Relaxed structures from a DFT study of the gas-phase ligand exchange AlF3 + Al(C2H5)3 → Al(C2H5)F2 + Al(C2H5)2F

They can include metastable forms and fragments. Learned potentials proposed many of the starting structures.

A free molecule (1 Al, 2 C, 2 F and 5 H atoms, singlet), relaxed in ωB97X-D3(BJ):
10
pbc="F F F"
Al -0.542 -0.227 -1.541
C 0.017 0.664 0.079
H -0.807 1.327 0.4
H 0.84 1.353 -0.183
C 0.436 -0.276 1.22
H 1.279 -0.922 0.926
H -0.386 -0.945 1.519
H 0.748 0.283 2.118
F -1.047 0.615 -2.868
F -0.538 -1.874 -1.671

A free molecule (1 Al, 4 C, 1 F and 10 H atoms, singlet), relaxed in ωB97X-D3(BJ):
16
pbc="F F F"
Al -0.126 -0.448 -0.847
C -1.372 -1.522 0.194
H -1.078 -2.585 0.111
H -2.368 -1.473 -0.283
C -1.462 -1.104 1.671
H -1.792 -0.058 1.778
H -0.484 -1.179 2.176
H -2.17 -1.727 2.243
C 0.948 1.015 -0.142
H 0.263 1.728 0.358
H 1.564 0.611 0.685
C 1.834 1.745 -1.162
H 2.547 1.057 -1.644
H 2.421 2.558 -0.702
H 1.235 2.191 -1.972
F 0.04 -0.808 -2.465

The products' complex (2 Al, 6 C, 3 F and 15 H atoms, singlet), relaxed in ωB97X-D3(BJ):
26
pbc="F F F"
Al 0.686 -1.423 0.11
F -0.325 -0.369 -0.958
F 0.027 -2.942 0.072
F -0.16 -0.494 1.412
Al -1.228 0.592 0.349
C -0.496 2.392 0.372
H -0.854 2.919 1.275
H -0.93 2.955 -0.476
C 1.039 2.444 0.305
H 1.427 3.476 0.29
H 1.425 1.943 -0.599
H 1.499 1.94 1.171
C -3.065 -0.023 0.449
H -3.638 0.444 -0.374
H -3.524 0.374 1.374
C -3.214 -1.553 0.398
H -2.794 -1.974 -0.53
H -2.682 -2.043 1.23
H -4.268 -1.873 0.452
C 2.582 -1.086 -0.051
H 2.845 -0.181 0.522
H 3.132 -1.915 0.429
C 3.04 -0.932 -1.513
H 2.531 -0.09 -2.012
H 2.823 -1.835 -2.107
H 4.124 -0.747 -1.591

An intermediate (2 Al, 6 C, 3 F and 15 H atoms, singlet), relaxed in ωB97X-D3(BJ):
26
pbc="F F F"
Al -0.371 -0.645 1.799
F -1.043 0.444 2.848
F 0.16 -2.089 2.408
F -1.569 -0.913 0.499
Al -0.543 -0.12 -0.807
C -1.308 1.622 -1.207
H -0.7 2.119 -1.986
H -2.297 1.467 -1.676
C -1.449 2.537 0.021
H -1.909 3.508 -0.227
H -0.47 2.756 0.48
H -2.066 2.075 0.809
C 0.109 -1.513 -1.997
H 1.067 -1.185 -2.442
H -0.585 -1.599 -2.853
C 0.28 -2.885 -1.323
H -0.677 -3.261 -0.925
H 0.666 -3.649 -2.018
H 0.977 -2.844 -0.47
C 1.13 0.108 0.635
H 1.762 -0.756 0.374
H 1.235 0.811 -0.217
C 1.772 0.862 1.834
H 2.813 1.136 1.61
H 1.214 1.774 2.083
H 1.802 0.241 2.747
